Relaxed structures from a DFT study of an adlayer of MoCp on Mo(111)

They can include metastable forms and reference structures, such as a clean host or a free molecule. Learned potentials proposed many of the starting structures, and made any amorphous part.

A slab (C45H45Mo117), relaxed in rev-vdW-DF2 with the first 54 atoms held:
207
Lattice="13.3588 0 0 -6.6794 11.5691 0 0 0 30" pbc="T T F"
Mo 0 2.571 6
Mo 4.453 2.571 6
Mo 8.906 2.571 6
Mo -2.226 6.427 6
Mo 2.227 6.427 6
Mo 6.679 6.427 6
Mo -4.453 10.284 6
Mo 0 10.284 6
Mo 4.453 10.284 6
Mo 2.227 1.286 6.909
Mo 6.679 1.286 6.909
Mo 11.132 1.286 6.909
Mo 0 5.142 6.909
Mo 4.453 5.142 6.909
Mo 8.906 5.142 6.909
Mo -2.226 8.998 6.909
Mo 2.226 8.998 6.909
Mo 6.679 8.998 6.909
Mo 0 0 7.818
Mo 4.453 0 7.818
Mo 8.906 0 7.818
Mo -2.227 3.856 7.818
Mo 2.226 3.856 7.818
Mo 6.679 3.856 7.818
Mo -4.453 7.713 7.818
Mo 0 7.713 7.818
Mo 4.453 7.713 7.818
Mo 0 2.571 8.727
Mo 4.453 2.571 8.727
Mo 8.906 2.571 8.727
Mo -2.226 6.427 8.727
Mo 2.227 6.427 8.727
Mo 6.679 6.427 8.727
Mo -4.453 10.284 8.727
Mo 0 10.284 8.727
Mo 4.453 10.284 8.727
Mo 2.227 1.286 9.636
Mo 6.679 1.286 9.636
Mo 11.132 1.286 9.636
Mo 0 5.142 9.636
Mo 4.453 5.142 9.636
Mo 8.906 5.142 9.636
Mo -2.226 8.998 9.636
Mo 2.226 8.998 9.636
Mo 6.679 8.998 9.636
Mo 0 0 10.545
Mo 4.453 0 10.545
Mo 8.906 0 10.545
Mo -2.227 3.856 10.545
Mo 2.226 3.856 10.545
Mo 6.679 3.856 10.545
Mo -4.453 7.713 10.545
Mo 0 7.713 10.545
Mo 4.453 7.713 10.545
Mo -0.003 2.581 11.49
Mo 4.45 2.581 11.49
Mo 8.903 2.581 11.49
Mo -2.216 6.425 11.468
Mo 2.237 6.425 11.468
Mo 6.69 6.425 11.468
Mo -4.461 10.28 11.46
Mo -0.008 10.28 11.46
Mo 4.445 10.28 11.46
Mo 2.214 1.284 12.378
Mo 6.667 1.284 12.378
Mo 11.12 1.284 12.378
Mo 0.019 5.128 12.388
Mo 4.472 5.128 12.388
Mo 8.925 5.128 12.388
Mo -2.23 9.001 12.355
Mo 2.223 9.001 12.355
Mo 6.676 9.001 12.355
Mo 4.425 0.015 13.255
Mo 8.878 0.015 13.255
Mo 13.331 0.015 13.255
Mo -2.215 3.866 13.302
Mo 2.238 3.866 13.302
Mo 6.691 3.866 13.302
Mo 0.008 7.696 13.282
Mo 4.461 7.696 13.282
Mo 8.914 7.696 13.282
Mo -4.488 10.248 14.146
Mo -0.035 10.248 14.146
Mo 4.418 10.248 14.146
Mo -0.021 2.592 14.203
Mo 4.432 2.592 14.203
Mo 8.885 2.592 14.203
Mo -2.176 6.463 14.164
Mo 2.276 6.463 14.164
Mo 6.729 6.463 14.164
Mo 2.148 1.327 15.119
Mo 6.601 1.327 15.119
Mo 11.054 1.327 15.119
Mo 0.08 5.132 15.122
Mo 4.533 5.132 15.122
Mo 8.986 5.132 15.122
Mo -2.229 8.98 15.074
Mo 2.224 8.98 15.074
Mo 6.677 8.98 15.074
Mo -2.333 11.43 15.822
Mo 2.12 11.43 15.822
Mo 6.573 11.43 15.822
Mo -2.152 3.943 15.997
Mo 2.301 3.943 15.997
Mo 6.754 3.943 15.997
Mo -4.398 7.74 16.01
Mo 0.055 7.74 16.01
Mo 4.508 7.74 16.01
Mo -2.18 6.42 16.826
Mo 2.272 6.42 16.826
Mo 6.726 6.42 16.826
Mo -4.494 10.325 16.761
Mo -0.041 10.325 16.761
Mo 4.412 10.325 16.761
H -0.165 2.213 16.95
H 4.288 2.213 16.949
H 8.741 2.213 16.95
C 0.7 1.558 17.077
C 5.152 1.558 17.077
C 9.605 1.558 17.077
C 1.987 2.228 17.289
C 6.44 2.228 17.289
C 10.893 2.228 17.289
H -0.993 4.915 17.258
H 3.46 4.915 17.258
H 7.913 4.915 17.258
C 0.681 0.289 17.883
C 5.134 0.289 17.883
C 9.587 0.289 17.883
C -3.675 7.463 18.225
C 0.778 7.463 18.225
C 5.231 7.463 18.224
C 2.623 1.43 18.282
C 7.075 1.43 18.282
C 11.528 1.43 18.282
H -0.12 6.828 18.336
H 4.332 6.828 18.336
H 8.785 6.828 18.335
H -2.427 11.425 18.344
H 2.026 11.425 18.343
H 6.479 11.425 18.344
C -3.861 8.906 18.482
C 0.592 8.907 18.482
C 5.045 8.907 18.481
C 1.915 0.27 18.625
C 6.368 0.27 18.625
C 10.82 0.27 18.625
H 0.793 4.736 18.574
H 5.246 4.736 18.574
H 9.699 4.736 18.574
H -0.898 1.683 18.73
H 3.556 1.683 18.73
H 8.008 1.683 18.73
H -4.912 9.213 18.677
H -0.459 9.213 18.677
H 3.994 9.213 18.677
C -2.461 7.022 18.971
C 1.992 7.022 18.971
C 6.445 7.022 18.971
Mo -1.759 4.763 19.062
Mo 2.694 4.764 19.062
Mo 7.147 4.763 19.062
C -2.855 9.272 19.445
C 1.598 9.273 19.445
C 6.051 9.272 19.445
H -4.605 11.248 19.529
H -0.152 11.248 19.528
H 4.3 11.248 19.529
H 0.329 2.304 19.624
H 4.781 2.303 19.625
H 9.235 2.303 19.625
C 0.501 4.506 19.708
C 4.954 4.506 19.708
C 9.407 4.506 19.707
C -2.036 8.2 19.715
C 2.417 8.201 19.715
C 6.87 8.201 19.716
H -2.621 6.188 19.791
H 1.832 6.189 19.791
H 6.285 6.189 19.791
H -2.742 10.252 19.91
H 1.711 10.253 19.91
H 6.164 10.252 19.91
C -0.091 3.231 20
C 4.362 3.231 20
C 8.815 3.231 20
H -1.227 8.212 20.445
H 3.225 8.212 20.446
H 7.678 8.212 20.446
C -0.259 5.478 20.488
C 4.194 5.479 20.488
C 8.647 5.478 20.488
H -0.015 6.531 20.598
H 4.438 6.532 20.598
H 8.89 6.531 20.598
C -1.151 3.383 20.918
C 3.301 3.384 20.919
C 7.754 3.383 20.918
H 2.686 2.582 21.323
H 7.139 2.581 21.322
H 11.592 2.581 21.322
C -1.254 4.773 21.254
C 3.198 4.774 21.254
C 7.651 4.773 21.254
H -1.912 5.205 22.006
H 2.541 5.206 22.006
H 6.993 5.205 22.006
